Relaxed point defects in CuZn2GaTe4 (I-42m)

Each is one defect in a periodic cell, named by the atoms that it adds and removes. Nearby atoms may have rearranged, and its site needn't be the most stable one. Unless it was free, the lattice is the bulk crystal's, which may come from another functional.

Cu in place of one Te atom (Cu7Ga6Te23Zn12, charge -3), relaxed in r2SCAN:
48
Lattice="3.037 -9.1111 -6.0565 3.037 9.1111 -6.0565 9.1111 -3.037 6.0565" pbc="T T T"
Zn 5.656 2.178 -9.588
Zn 8.638 0.027 -9.435
Zn 6.051 -3.052 -9.094
Te 4.566 -4.485 -7.516
Te 7.59 -1.53 -7.532
Te 4.386 1.472 -7.397
Cu 9.281 -2.893 -6.118
Cu 3.041 -3.093 -5.956
Ga 6.04 -0.04 -5.983
Cu 3 3.139 -5.957
Ga 6.019 -6.249 -5.921
Cu 3.5 -8.455 -5.331
Te 7.835 -4.453 -4.739
Te 7.636 1.568 -4.576
Te 4.582 4.628 -4.611
Te 13.714 -4.429 -4.536
Te 10.689 -1.462 -4.536
Te 4.527 -1.596 -4.449
Cu 4.91 -6.902 -4.012
Zn 6.188 -3.257 -3.1
Zn 6.054 3.113 -3.075
Zn 9.005 -6.077 -3.045
Zn 9.1 0.005 -3.007
Zn 12.065 -3.12 -2.945
Zn 3.023 0.033 -2.935
Te 4.773 -5.196 -2.047
Te 7.477 -7.691 -1.63
Te 7.537 -1.539 -1.49
Te 4.673 1.531 -1.524
Te 10.643 1.557 -1.457
Te 7.653 4.635 -1.528
Te 10.609 -4.686 -1.416
Te 10.867 -10.65 -1.272
Te 1.383 -1.187 -1.272
Ga 3.281 -3.127 -0.44
Ga 9.175 -8.963 -0.053
Cu 6.139 -6.133 -0.076
Ga 9.12 -3.032 0.01
Cu 6.058 -0.018 0.025
Ga 9.113 3.095 0.083
Te 7.511 -4.544 1.464
Te 10.643 -1.464 1.513
Te 4.518 -1.435 1.519
Te 7.561 1.482 1.519
Te 10.668 -7.556 1.659
Zn 6.169 -2.848 3.088
Zn 9.134 0.052 3.116
Zn 9.121 -5.861 3.166

Cu in place of one Te atom (Cu7Ga6Te23Zn12, charge -2, atomic moments summing to 0.5 μB), relaxed in r2SCAN:
48
Lattice="3.037 -9.1111 -6.0565 3.037 9.1111 -6.0565 9.1111 -3.037 6.0565" pbc="T T T"
Zn 6.091 -2.976 -9.101
Zn 8.524 0.535 -8.94
Zn 6.57 2.422 -8.944
Te 4.559 -4.467 -7.615
Te 7.627 -1.534 -7.493
Te 4.536 1.521 -7.449
Ga 5.796 -6.378 -6.038
Cu 9.123 -3.061 -6.017
Ga 6.053 -0.066 -5.978
Cu 3.038 3.088 -6.033
Cu 4.383 -7.758 -4.827
Te 7.568 -4.605 -4.665
Te 13.752 -4.426 -4.603
Te 7.669 1.537 -4.58
Te 4.56 4.584 -4.585
Te 4.51 -1.62 -4.538
Te 10.625 -1.555 -4.541
Zn 9.048 -6.047 -3.063
Zn 6.133 -3.138 -3.051
Zn 3.101 0.038 -3.056
Zn 6.121 3.06 -3.065
Zn 12.178 -3.037 -2.978
Zn 9.122 -0.007 -2.998
Te 10.661 -10.583 -1.553
Te 4.643 1.53 -1.577
Te 7.576 -7.571 -1.468
Te 4.595 -4.61 -1.476
Te 10.661 -4.623 -1.477
Te 1.52 -1.453 -1.531
Te 7.542 -1.506 -1.478
Te 10.684 1.532 -1.501
Te 7.599 4.636 -1.521
Cu 12.125 -6.164 0.02
Cu 6.14 -6.04 0.019
Ga 3.098 -2.967 -0.005
Ga 9.121 -3.039 -0.013
Cu 5.998 -0.018 -0.015
Ga 9.127 3.086 0.021
Ga 9.17 -9.07 0.054
Te 7.515 1.506 1.438
Te 7.593 -4.546 1.533
Te 10.653 -1.469 1.476
Te 10.859 -7.763 1.6
Te 4.383 -1.269 1.558
Zn 9.243 -6.128 2.972
Zn 6.002 -2.883 2.956
Zn 9.126 0.116 2.988
Cu 9.04 -3.053 5.873

Cu in place of one Te atom (Cu7Ga6Te23Zn12, charge -4, atomic moments summing to 0.6 μB), loosely relaxed in r2SCAN:
48
Lattice="3.037 -9.1111 -6.0565 3.037 9.1111 -6.0565 9.1111 -3.037 6.0565" pbc="T T T"
Zn 5.624 2.216 -9.723
Zn 8.638 -0.109 -9.598
Zn 6.056 -3.047 -9.064
Te 4.538 -4.475 -7.517
Te 7.615 -1.55 -7.514
Te 4.419 1.505 -7.409
Cu 9.275 -2.93 -6.081
Cu 3.036 -3.05 -5.972
Ga 6.06 -0.037 -6.009
Cu 3.014 3.137 -5.963
Ga 5.887 -6.29 -5.851
Cu 3.595 -8.521 -5.24
Te 7.796 -4.48 -4.724
Te 7.634 1.577 -4.572
Te 4.573 4.637 -4.588
Te 13.746 -4.413 -4.535
Te 4.537 -1.576 -4.459
Te 10.695 -1.453 -4.539
Cu 4.933 -6.999 -3.865
Zn 6.163 -3.272 -3.085
Zn 6.041 3.109 -3.052
Zn 8.986 -6.077 -3.039
Zn 12.099 -3.079 -2.952
Zn 9.109 0.012 -3.015
Zn 3.035 0.047 -2.939
Te 4.725 -5.186 -2.034
Te 7.428 -7.691 -1.67
Te 7.537 -1.529 -1.507
Te 4.646 1.546 -1.494
Te 10.653 1.565 -1.458
Te 7.663 4.622 -1.511
Te 10.61 -4.652 -1.443
Te 10.864 -10.649 -1.27
Te 1.36 -1.132 -1.29
Ga 3.276 -3.104 -0.449
Ga 9.162 -8.918 -0.088
Cu 6.132 -6.125 -0.086
Ga 9.113 -3.023 0.003
Cu 6.062 -0.013 0.017
Ga 9.134 3.098 0.104
Te 7.523 -4.557 1.451
Te 4.618 -1.499 1.532
Te 10.638 -1.459 1.505
Te 7.559 1.485 1.519
Te 10.644 -7.494 1.652
Zn 6.214 -2.874 3.11
Zn 9.116 0.043 3.117
Zn 9.14 -5.843 3.162

Cu in place of one Ga atom (Cu7Ga5Te24Zn12, charge -2), relaxed in r2SCAN:
48
Lattice="3.037 -9.1111 -6.0565 3.037 9.1111 -6.0565 9.1111 -3.037 6.0565" pbc="T T T"
Cu 6.066 -0.002 -12.081
Zn 6.165 -3.011 -9.056
Zn 9.068 -0.091 -9.045
Zn 5.985 2.996 -9.04
Te 4.535 -4.516 -7.55
Te 7.577 -1.517 -7.497
Te 4.56 1.5 -7.496
Ga 6.065 -6.09 -6.058
Cu 9.081 -3.029 -6.088
Cu 6.076 -0.005 -6.058
Cu 3.064 3.012 -6.086
Cu 3.049 -3.015 -6.037
Ga 12.116 0.001 -6.043
Cu 9.094 3.008 -6.013
Ga 6.085 6.04 -6.05
Te 7.603 -4.526 -4.57
Te 10.57 -1.551 -4.573
Te 4.565 -1.514 -4.62
Te 7.578 1.499 -4.615
Te 4.54 4.499 -4.567
Te 4.528 -7.619 -4.54
Te 13.69 -4.531 -4.532
Zn 5.987 -3.008 -3.061
Zn 3.076 -0.087 -3.069
Zn 9.072 0.071 -3.075
Zn 6.158 2.992 -3.067
Zn 9.098 -6.066 -3.028
Zn 12.178 -2.947 -2.996
Zn 12.155 3.031 -3.02
Te 10.654 -10.654 -1.478
Te 7.548 -7.573 -1.5
Te 4.58 -4.614 -1.488
Te 10.664 -4.573 -1.502
Te 1.489 -1.494 -1.462
Te 7.575 -1.5 -1.513
Te 4.577 1.492 -1.511
Te 10.661 1.481 -1.479
Te 7.57 4.584 -1.476
Ga 9.12 -3.028 -0.008
Cu 6.088 0.003 -0.026
Ga 9.14 3.053 -0.007
Te 10.65 -7.56 1.471
Te 7.573 -4.582 1.486
Te 4.596 -1.488 1.471
Te 10.671 -1.498 1.494
Te 7.571 1.495 1.481
Zn 6.073 -3.038 3.026
Zn 9.126 -0.004 3.03

Cu in place of one Ga atom (Cu7Ga5Te24Zn12, charge -1, atomic moments summing to 0.8 μB), relaxed in r2SCAN:
48
Lattice="3.037 -9.1111 -6.0565 3.037 9.1111 -6.0565 9.1111 -3.037 6.0565" pbc="T T T"
Cu 6.067 -0.003 -12.091
Zn 6.138 -3.016 -9.062
Zn 9.088 -0.06 -9.064
Zn 6.019 3.012 -9.061
Te 4.531 -4.517 -7.553
Te 7.57 -1.496 -7.524
Te 4.58 1.496 -7.518
Ga 6.067 -6.088 -6.062
Cu 9.071 -3.016 -6.086
Cu 3.068 3.001 -6.079
Cu 3.043 -3.025 -6.039
Cu 6.074 -0.009 -6.034
Ga 12.126 0 -6.047
Cu 9.098 3.01 -6.023
Ga 6.084 6.05 -6.046
Te 4.529 -7.621 -4.556
Te 7.601 -4.52 -4.573
Te 4.553 -1.523 -4.622
Te 10.57 -1.546 -4.573
Te 7.588 1.513 -4.612
Te 4.542 4.501 -4.565
Te 13.693 -4.526 -4.545
Zn 3.076 -0.086 -3.053
Zn 9.069 0.06 -3.059
Zn 9.101 -6.067 -3.028
Zn 5.994 -3.009 -3.05
Zn 12.169 -2.971 -2.999
Zn 6.146 2.997 -3.05
Zn 12.155 3.034 -3.019
Te 10.655 -10.657 -1.481
Te 7.554 -7.567 -1.496
Te 4.583 -4.606 -1.484
Te 10.662 -4.578 -1.499
Te 1.488 -1.496 -1.465
Te 7.573 -1.502 -1.507
Te 4.58 1.489 -1.509
Te 10.666 1.475 -1.479
Te 7.565 4.593 -1.475
Ga 9.117 -3.036 0.001
Cu 6.082 -0.002 -0.028
Ga 9.129 3.043 0.017
Te 10.649 -7.561 1.476
Te 7.567 -4.587 1.49
Te 4.598 -1.488 1.475
Te 10.675 -1.506 1.497
Te 7.562 1.483 1.483
Zn 6.075 -3.034 3.027
Zn 9.124 -0.006 3.033

Zn in place of one Te atom (Cu6Ga6Te23Zn13, charge +2), loosely relaxed in r2SCAN:
48
Lattice="3.037 -9.1111 -6.0565 3.037 9.1111 -6.0565 9.1111 -3.037 6.0565" pbc="T T T"
Zn 6.104 -3.083 -9.085
Zn 9.231 -0.137 -8.944
Zn 5.923 3.145 -8.944
Te 4.518 -4.537 -7.536
Te 7.576 -1.537 -7.538
Te 4.515 1.511 -7.541
Ga 6.107 -6.067 -6.115
Cu 9.109 -3.021 -6.074
Ga 6.08 0.027 -6.009
Ga 12.123 0.001 -6.043
Cu 9.113 3.041 -6.043
Ga 6.082 6.061 -6.027
Zn 4.38 -7.739 -4.701
Te 7.592 -4.536 -4.583
Te 4.526 -1.548 -4.582
Te 10.586 -1.544 -4.564
Te 7.636 1.561 -4.553
Te 4.538 4.504 -4.572
Te 13.699 -4.542 -4.509
Zn 9.138 -6.055 -3.066
Zn 3.063 0.03 -3.072
Zn 6.076 -3.019 -3.039
Zn 12.116 -3.039 -3.032
Zn 9.111 0.01 -3.016
Zn 6.107 3.059 -3.022
Te 10.687 -10.595 -1.482
Te 7.562 -7.521 -1.503
Te 4.603 -4.592 -1.494
Te 10.657 -4.583 -1.495
Te 1.549 -1.456 -1.469
Te 7.567 -1.488 -1.498
Te 4.599 1.475 -1.493
Te 10.676 1.5 -1.497
Te 7.576 4.603 -1.48
Cu 11.982 5.918 -0.129
Cu 12.156 -6.061 -0.025
Ga 9.112 -3.028 -0.018
Cu 6.102 0.009 -0.026
Cu 12.151 0.009 -0.009
Ga 9.128 3.041 -0.024
Te 10.684 -7.555 1.461
Te 7.576 -4.569 1.485
Te 4.6 -1.46 1.471
Te 10.668 -1.488 1.461
Te 7.576 1.506 1.462
Zn 9.116 -6.039 3.05
Zn 6.104 -3.031 3.048
Zn 9.141 0.025 2.977

Zn in place of one Te atom (Cu6Ga6Te23Zn13, charge -2), relaxed in r2SCAN:
48
Lattice="3.037 -9.1111 -6.0565 3.037 9.1111 -6.0565 9.1111 -3.037 6.0565" pbc="T T T"
Zn 6.073 -3.003 -9.108
Zn 8.511 0.676 -8.877
Zn 6.622 2.438 -8.894
Te 4.599 -4.513 -7.568
Te 7.616 -1.5 -7.546
Te 4.543 1.508 -7.482
Cu 9.155 -2.989 -6.078
Cu 3.042 3.072 -6.062
Cu 3.055 -3.141 -6.022
Ga 6.042 -0.076 -5.992
Ga 5.973 -6.282 -5.9
Zn 4.285 -7.789 -4.997
Te 7.672 -4.494 -4.619
Te 13.666 -4.523 -4.621
Te 10.647 -1.536 -4.556
Te 7.657 1.528 -4.595
Te 4.55 4.576 -4.606
Te 4.514 -1.608 -4.513
Zn 6.103 3.049 -3.086
Zn 9.099 -6.024 -3.035
Zn 6.139 -3.098 -3.015
Zn 12.169 -3.056 -3.001
Zn 3.081 0.044 -3.026
Zn 9.115 -0.011 -3.012
Te 10.632 -10.653 -1.588
Te 1.457 -1.472 -1.566
Te 4.644 1.536 -1.555
Te 4.603 -4.575 -1.45
Te 10.671 1.515 -1.517
Te 7.579 4.623 -1.546
Te 7.623 -7.545 -1.445
Te 10.696 -4.617 -1.44
Te 7.56 -1.489 -1.449
Cu 12.002 5.989 -0.152
Ga 9.212 -9.095 0.027
Cu 6.139 -6.038 0.027
Ga 9.129 -3.045 0.005
Ga 3.056 -2.939 -0.027
Cu 5.985 -0.024 0.01
Ga 9.072 3.035 -0.007
Te 7.586 -4.547 1.534
Te 10.667 -1.468 1.476
Te 4.317 -1.242 1.548
Te 7.511 1.475 1.474
Te 10.895 -7.799 1.59
Zn 9.242 -6.168 2.939
Zn 5.945 -2.872 2.912
Zn 9.14 0.075 3.03

Zn in place of one Te atom (Cu6Ga6Te23Zn13, charge -4), relaxed in r2SCAN:
48
Lattice="3.037 -9.1111 -6.0565 3.037 9.1111 -6.0565 9.1111 -3.037 6.0565" pbc="T T T"
Zn 6.046 -3.005 -9.002
Te 4.546 -4.511 -7.509
Te 7.676 -1.554 -7.5
Te 4.54 1.593 -7.467
Cu 3.048 -3.016 -6.064
Ga 6.103 -0.014 -6.066
Cu 9.113 -3.059 -5.968
Cu 3.031 3.059 -5.984
Ga 5.577 -6.557 -5.563
Te 7.589 -4.604 -4.599
Te 13.751 -4.447 -4.579
Te 4.562 -1.554 -4.557
Te 7.648 1.558 -4.552
Te 10.647 -1.535 -4.54
Te 4.535 4.564 -4.52
Zn 4.096 -8.052 -4.383
Zn 5.958 -8.987 -3.332
Zn 3.178 -6.194 -3.33
Zn 9.013 -6.064 -2.994
Zn 6.129 -3.136 -3.039
Zn 12.209 -2.987 -2.969
Zn 3.135 0.037 -2.999
Zn 9.156 0.012 -3.011
Zn 6.057 3.004 -2.973
Te 4.531 -4.661 -1.568
Te 10.682 -10.629 -1.489
Te 7.483 -7.643 -1.532
Te 10.659 -4.578 -1.494
Te 1.514 -1.451 -1.506
Te 7.58 -1.499 -1.499
Te 7.589 4.59 -1.459
Te 4.571 1.532 -1.447
Te 10.653 1.531 -1.43
Cu 6.065 -6.083 -0.059
Cu 6.043 -0.025 -0.056
Ga 9.144 -9.008 0.01
Ga 3.113 -3.044 -0.02
Ga 9.13 -3.03 0.004
Ga 9.072 3.044 0.152
Te 10.649 -7.459 1.547
Te 7.544 -4.599 1.457
Te 4.654 -1.525 1.502
Te 10.638 -1.482 1.533
Te 7.46 1.435 1.525
Zn 6.109 -3.027 3.047
Zn 9.104 -6.022 3.061
Zn 9.121 0.102 3.079
Cu 9.073 -3.079 5.932

Zn in place of one Te atom (Cu6Ga6Te23Zn13, charge -1, atomic moments summing to 0.5 μB), relaxed in r2SCAN:
48
Lattice="3.037 -9.1111 -6.0565 3.037 9.1111 -6.0565 9.1111 -3.037 6.0565" pbc="T T T"
Zn 6.091 -2.99 -9.112
Zn 6.561 2.458 -8.875
Zn 8.493 0.597 -8.838
Te 4.569 -4.473 -7.603
Te 7.605 -1.523 -7.505
Te 4.527 1.501 -7.466
Ga 5.95 -6.239 -6.071
Cu 9.13 -3.036 -6.05
Ga 6.029 -0.074 -5.969
Cu 3.042 3.074 -6.047
Zn 4.391 -7.719 -4.971
Te 7.6 -4.559 -4.64
Te 13.69 -4.494 -4.599
Te 7.658 1.527 -4.594
Te 4.552 4.572 -4.592
Te 4.496 -1.619 -4.519
Te 10.615 -1.552 -4.548
Zn 9.088 -6.041 -3.067
Zn 6.12 3.053 -3.088
Zn 6.128 -3.1 -3.031
Zn 12.151 -3.049 -2.994
Zn 3.088 0.044 -3.041
Zn 9.107 -0.007 -3.005
Te 10.653 -10.599 -1.552
Te 4.655 1.529 -1.569
Te 7.6 -7.549 -1.469
Te 4.609 -4.587 -1.457
Te 10.668 -4.624 -1.463
Te 1.517 -1.472 -1.528
Te 7.55 -1.497 -1.462
Te 10.683 1.511 -1.511
Te 7.583 4.627 -1.535
Cu 12.026 5.998 -0.168
Ga 9.162 -9.094 0.05
Cu 12.13 -6.169 0.031
Cu 6.141 -6.045 0.023
Ga 3.086 -2.97 0.014
Ga 9.125 -3.041 -0.003
Cu 6.003 -0.02 0.012
Ga 9.107 3.057 -0.034
Te 7.544 1.506 1.439
Te 7.598 -4.554 1.536
Te 10.663 -1.471 1.478
Te 10.864 -7.787 1.588
Te 4.374 -1.272 1.564
Zn 9.235 -6.144 2.97
Zn 6 -2.901 2.95
Zn 9.14 0.09 2.998

Zn in place of one Te atom (Cu6Ga6Te23Zn13, charge -3, atomic moments summing to 0.6 μB), relaxed in r2SCAN:
48
Lattice="3.037 -9.1111 -6.0565 3.037 9.1111 -6.0565 9.1111 -3.037 6.0565" pbc="T T T"
Zn 6.067 -2.996 -9.085
Zn 6.583 2.52 -9.051
Te 4.585 -4.492 -7.556
Te 7.633 -1.509 -7.541
Te 4.556 1.533 -7.486
Cu 9.155 -2.996 -6.064
Cu 3.043 -3.096 -6.028
Ga 6.063 -0.062 -6.02
Cu 3.048 3.066 -6.05
Ga 5.88 -6.311 -5.792
Zn 4.235 -7.842 -4.935
Te 7.664 -4.502 -4.61
Te 13.684 -4.499 -4.617
Te 10.658 -1.522 -4.561
Te 7.652 1.542 -4.582
Te 4.548 4.576 -4.587
Te 4.528 -1.583 -4.523
Zn 5.541 -8.525 -3.018
Zn 9.066 -6.038 -3.019
Zn 6.131 -3.104 -3.014
Zn 12.18 -3.03 -2.99
Zn 3.093 0.044 -3.001
Zn 9.131 0 -3.017
Zn 6.088 3.044 -3.049
Te 10.642 -10.645 -1.572
Te 7.575 -7.579 -1.48
Te 4.59 -4.602 -1.479
Te 10.682 -4.6 -1.457
Te 1.483 -1.489 -1.549
Te 7.57 -1.485 -1.465
Te 4.62 1.547 -1.512
Te 10.666 1.527 -1.493
Te 7.595 4.612 -1.525
Cu 12.012 5.965 -0.185
Ga 9.207 -9.04 0.014
Cu 6.129 -6.053 0.003
Ga 3.102 -2.968 -0.011
Ga 9.136 -3.03 0.002
Cu 5.998 -0.033 -0.006
Ga 9.065 3.033 0.041
Te 7.59 -4.564 1.496
Te 10.667 -1.468 1.498
Te 7.495 1.462 1.492
Te 10.815 -7.69 1.59
Te 4.435 -1.345 1.554
Zn 9.211 -6.127 2.949
Zn 6.012 -2.932 2.918
Zn 9.141 0.086 3.05

Ga in place of one Te atom (Cu6Ga7Te23Zn12, charge +1), relaxed in r2SCAN:
48
Lattice="3.037 -9.1111 -6.0565 3.037 9.1111 -6.0565 9.1111 -3.037 6.0565" pbc="T T T"
Zn 6.069 -3.061 -9.088
Zn 5.97 2.913 -9.051
Zn 9.053 -0.089 -9.029
Te 4.565 -4.511 -7.54
Te 7.577 -1.567 -7.519
Te 4.473 1.498 -7.485
Cu 9.121 -3.037 -6.057
Ga 5.984 -6.246 -6.005
Ga 6.071 -0.005 -5.999
Ga 12.113 0.04 -6.029
Cu 3.026 3.069 -6.036
Ga 6.105 6.049 -6.047
Ga 4.437 -7.672 -4.678
Te 7.599 -4.545 -4.636
Te 4.519 -1.566 -4.559
Te 10.592 -1.543 -4.571
Te 7.66 1.563 -4.593
Te 4.545 4.538 -4.576
Te 13.656 -4.546 -4.532
Zn 9.104 -6.038 -3.095
Zn 6.107 -3.068 -3.06
Zn 6.123 3.053 -3.059
Zn 12.11 -3.049 -3.012
Zn 9.107 0.01 -3.026
Zn 3.123 0.069 -3.046
Te 7.543 -7.552 -1.564
Te 4.566 -4.626 -1.557
Te 10.641 -4.605 -1.491
Te 7.568 -1.5 -1.499
Te 4.657 1.538 -1.53
Te 10.676 1.512 -1.498
Te 7.586 4.618 -1.504
Te 10.72 -10.563 -1.443
Te 1.571 -1.394 -1.425
Cu 6.092 -6.057 -0.043
Cu 12.158 -6.077 -0.028
Ga 9.13 -3.023 -0.009
Cu 6.083 0.004 -0.042
Ga 9.099 3.035 -0.025
Cu 12.032 5.995 -0.011
Te 10.71 -7.561 1.489
Te 7.578 -4.568 1.479
Te 10.664 -1.475 1.489
Te 4.586 -1.433 1.474
Te 7.562 1.492 1.461
Zn 9.169 0.09 3.011
Zn 9.142 -6.006 3.086
Zn 6.13 -3.007 3.072

Ga in place of one Te atom (Cu6Ga7Te23Zn12, charge +3), relaxed in r2SCAN:
48
Lattice="3.037 -9.1111 -6.0565 3.037 9.1111 -6.0565 9.1111 -3.037 6.0565" pbc="T T T"
Ga 6.743 0.674 -10.139
Zn 6.066 -3.11 -9.132
Zn 9.372 -0.27 -8.783
Zn 5.799 3.291 -8.795
Te 4.497 1.461 -7.551
Te 4.496 -4.515 -7.531
Te 7.528 -1.56 -7.539
Ga 6.454 -5.728 -6.398
Cu 9.116 -3.04 -6.07
Cu 3.052 -2.989 -6.04
Ga 6.069 0.018 -5.964
Ga 12.148 0.011 -6.011
Ga 6.088 6.066 -6.007
Te 10.576 -1.534 -4.589
Te 7.658 1.553 -4.575
Te 4.536 4.496 -4.589
Te 13.595 -4.605 -4.506
Te 7.647 -4.479 -4.505
Te 4.498 -1.525 -4.535
Zn 6.124 3.037 -3.071
Zn 9.167 -6.095 -3.043
Zn 12.026 -3.057 -3.038
Zn 6.042 -2.973 -3.004
Zn 3.006 0.048 -3.039
Zn 9.101 -0.006 -3.023
Te 10.684 -10.607 -1.457
Te 7.587 -7.522 -1.467
Te 4.615 -4.572 -1.458
Te 10.637 -4.598 -1.463
Te 7.57 -1.478 -1.479
Te 4.645 1.465 -1.507
Te 10.679 1.481 -1.523
Te 7.553 4.602 -1.511
Te 1.535 -1.462 -1.434
Ga 9.067 2.98 -0.107
Cu 11.903 5.841 -0.118
Cu 6.091 -6.064 0.024
Ga 9.096 -3.038 -0.003
Cu 6.127 0.011 0.016
Cu 12.144 0.009 -0.021
Te 10.67 -1.489 1.447
Te 10.682 -7.529 1.478
Te 7.573 -4.57 1.498
Te 4.615 -1.464 1.483
Te 7.594 1.488 1.488
Zn 9.154 -0.024 2.988
Zn 9.112 -6.021 3.057
Zn 6.117 -3.037 3.053

Ga in place of one Te atom (Cu6Ga7Te23Zn12, charge -3), relaxed in r2SCAN:
48
Lattice="3.037 -9.1111 -6.0565 3.037 9.1111 -6.0565 9.1111 -3.037 6.0565" pbc="T T T"
Zn 6.06 -3.005 -9.048
Te 4.556 -4.51 -7.541
Te 7.664 -1.54 -7.536
Te 4.539 1.582 -7.512
Cu 3.049 -3.03 -6.07
Ga 6.09 -0.011 -6.082
Cu 9.13 -3.032 -6.023
Cu 3.041 3.056 -6.025
Ga 5.779 -6.355 -5.775
Te 7.616 -4.555 -4.611
Te 13.715 -4.489 -4.601
Te 4.554 -1.551 -4.569
Te 10.65 -1.52 -4.57
Te 7.643 1.56 -4.579
Te 4.544 4.571 -4.562
Ga 4.308 -7.837 -4.548
Zn 5.935 -8.958 -3.261
Zn 3.198 -6.22 -3.248
Zn 9.034 -6.059 -3.015
Zn 6.117 -3.105 -3.042
Zn 12.194 -3.005 -3.003
Zn 3.107 0.027 -3.013
Zn 9.139 0.011 -3.033
Zn 6.07 3.028 -3.013
Te 10.678 -10.65 -1.493
Te 7.525 -7.618 -1.523
Te 4.547 -4.618 -1.542
Te 10.662 -4.576 -1.501
Te 1.497 -1.458 -1.506
Te 7.582 -1.491 -1.5
Te 4.587 1.536 -1.482
Te 10.654 1.523 -1.464
Te 7.594 4.594 -1.485
Cu 6.088 -6.066 -0.051
Ga 9.159 -9.027 -0.013
Ga 3.103 -3.015 -0.031
Ga 9.132 -3.028 -0.003
Cu 0.015 0.011 -0.027
Cu 6.055 -0.008 -0.041
Ga 9.087 3.04 0.074
Te 10.676 -7.515 1.526
Te 7.564 -4.584 1.465
Te 4.618 -1.49 1.498
Te 10.65 -1.477 1.511
Te 7.509 1.468 1.501
Zn 9.133 -6.05 3.024
Zn 6.101 -3.007 3.012
Zn 9.118 0.066 3.066

Ga in place of one Te atom (Cu6Ga7Te23Zn12, charge +2, atomic moments summing to 0.5 μB), loosely relaxed in r2SCAN:
48
Lattice="3.037 -9.1111 -6.0565 3.037 9.1111 -6.0565 9.1111 -3.037 6.0565" pbc="T T T"
Zn 6.063 -3.062 -9.101
Zn 9.106 0.041 -8.946
Zn 5.992 3.093 -8.902
Te 4.477 -4.527 -7.54
Te 7.576 -1.568 -7.528
Te 4.51 1.472 -7.535
Ga 6.403 -5.765 -6.363
Cu 9.121 -3.045 -6.055
Cu 3.02 -3.032 -6.023
Ga 6.068 -0.023 -5.996
Ga 12.154 -0.012 -6.019
Cu 9.129 3.044 -6.021
Ga 6.074 6.083 -6.002
Te 10.587 -1.552 -4.565
Te 7.637 1.534 -4.573
Te 4.517 4.507 -4.573
Te 13.624 -4.582 -4.538
Te 7.642 -4.504 -4.503
Te 4.497 -1.552 -4.538
Ga 4.081 -8.142 -4.325
Zn 6.11 3.036 -3.07
Zn 9.154 -6.12 -3.014
Zn 12.081 -3.068 -3.024
Zn 6.043 -3 -2.999
Zn 2.99 0.012 -3.045
Zn 9.098 -0.011 -3.02
Zn 12.163 3.054 -2.992
Zn 9.094 6.086 -3.014
Te 10.653 -10.647 -1.483
Te 10.645 -4.603 -1.464
Te 7.557 -1.489 -1.47
Te 4.618 1.451 -1.505
Te 10.664 1.475 -1.506
Te 7.55 4.578 -1.492
Te 7.588 -7.539 -1.439
Te 4.607 -4.582 -1.447
Te 1.495 -1.461 -1.431
Ga 9.087 -3.057 0.003
Cu 6.07 -0.033 0.03
Cu 12.148 0.005 -0.014
Ga 9.086 2.991 -0.038
Cu 12.009 5.986 -0.007
Te 10.662 -1.497 1.447
Te 10.712 -7.598 1.51
Te 7.563 -4.58 1.518
Te 4.529 -1.42 1.532
Te 7.562 1.464 1.485
Zn 9.114 -0.045 2.991

Ga in place of one Cu atom (Cu5Ga7Te24Zn12, charge +2), loosely relaxed in r2SCAN:
48
Lattice="3.037 -9.1111 -6.0565 3.037 9.1111 -6.0565 9.1111 -3.037 6.0565" pbc="T T T"
Ga 6.074 0.005 -12.096
Zn 6.142 -3.053 -9.048
Zn 9.143 -0.072 -9.033
Zn 5.996 3.073 -9.044
Te 4.522 -4.5 -7.549
Te 7.613 -1.544 -7.51
Te 4.527 1.545 -7.522
Ga 6.127 -6.031 -6.137
Cu 3.042 3.042 -6.058
Cu 9.094 -3.053 -6.039
Ga 6.075 0.013 -6.027
Ga 12.091 0.03 -5.988
Ga 6.12 6.026 -5.981
Te 7.604 -4.534 -4.559
Te 10.575 -1.561 -4.564
Te 4.516 -1.548 -4.57
Te 7.632 1.556 -4.575
Te 4.52 4.512 -4.56
Te 4.572 -7.572 -4.527
Te 13.648 -4.56 -4.536
Zn 3.067 0.058 -3.076
Zn 12.069 3.007 -3.066
Zn 9.083 5.993 -3.065
Zn 9.116 -6.074 -3.04
Zn 6.064 -3.023 -3.029
Zn 12.111 -2.971 -2.978
Zn 9.085 -0.004 -3.036
Zn 6.084 3.018 -3.04
Te 10.626 -10.625 -1.526
Te 7.568 -7.566 -1.498
Te 4.575 -4.581 -1.497
Te 10.657 -4.586 -1.501
Te 1.521 -1.522 -1.517
Te 7.557 -1.487 -1.497
Te 4.604 1.478 -1.493
Te 10.657 1.462 -1.497
Te 7.534 4.586 -1.488
Ga 9.075 2.995 -0.089
Cu 6.065 -6.083 -0.016
Cu 12.147 -6.052 -0.006
Ga 9.106 -3.031 -0.031
Cu 6.097 0.003 -0.002
Te 10.657 -7.537 1.48
Te 7.561 -4.588 1.452
Te 4.614 -1.477 1.493
Te 10.66 -1.49 1.456
Te 7.576 1.495 1.483
Zn 9.185 0.034 2.976
